Relaxed structures from a DFT study of the aqueous cleavage of the Si-N bond of Si(OH)3-NH2 (a cluster model of silicon nitride) by water; 2 further explicit waters

They can include metastable forms and fragments. Learned potentials proposed many of the starting structures.

The reactants' complex (11 H, 1 N, 6 O and 1 Si atoms, singlet), relaxed in B3LYP-D4 in a continuum of water:
19
pbc="F F F"
O 2.353 1.577 -1.707
Si 1.243 0.743 -0.823
O 1.858 0.839 0.683
O 1.16 -0.762 -1.454
N -0.361 1.389 -0.808
O 0.319 -0.131 2.687
O -1.791 -0.272 0.936
O -0.765 -2.395 -0.467
H 2.249 1.597 -2.67
H 1.324 0.475 1.438
H 0.454 -1.382 -1.127
H -0.461 2.337 -0.44
H -0.879 1.33 -1.687
H -0.528 -0.247 2.193
H 0.584 -1.026 2.95
H -2.709 0.002 1.082
H -1.388 0.395 0.31
H -1.292 -1.739 0.048
H -1.37 -2.731 -1.146

The products' complex (11 H, 1 N, 6 O and 1 Si atoms, singlet), relaxed in B3LYP-D4 in a continuum of water:
19
pbc="F F F"
O 0.698 -1.385 1.668
Si 0.248 0.149 1.358
O 1.176 1.131 2.296
O -1.307 0.482 1.776
N -0.429 2.751 -1.211
O -0.088 -3.31 -0.042
O 0.379 0.453 -0.232
O 0.025 -1.509 -2.094
H 0.832 -1.587 -2.624
H 2.137 1.02 2.262
H -1.561 0.399 2.707
H -0.137 3.544 -0.635
H -1.448 2.797 -1.283
H -1.008 -3.587 0.082
H 0.38 -2.117 1.072
H 0.058 1.371 -0.612
H -0.09 -2.759 -0.865
H 0.194 -0.759 -1.471
H -0.06 2.918 -2.151

An intermediate (11 H, 1 N, 6 O and 1 Si atoms, singlet), relaxed in B3LYP-D4 in a continuum of water:
19
pbc="F F F"
O -1.937 -0.277 1.623
Si -0.486 -0.405 0.781
O 0.101 -1.915 0.342
O 0.531 0.915 0.779
N 0.297 -0.813 2.561
O -1.184 -0.156 -0.807
O 0.97 2.312 -1.598
O 0.439 -0.031 -2.972
H -2.709 -0.141 1.057
H -0.115 -2.166 -0.568
H 0.616 1.416 -0.064
H 0.153 -0.045 3.223
H -0.113 -1.65 2.984
H -0.161 -0.191 -2.197
H -1.657 0.682 -0.92
H 1.306 -0.97 2.504
H 1.897 2.593 -1.637
H 1.143 -0.692 -2.888
H 0.91 1.534 -2.203
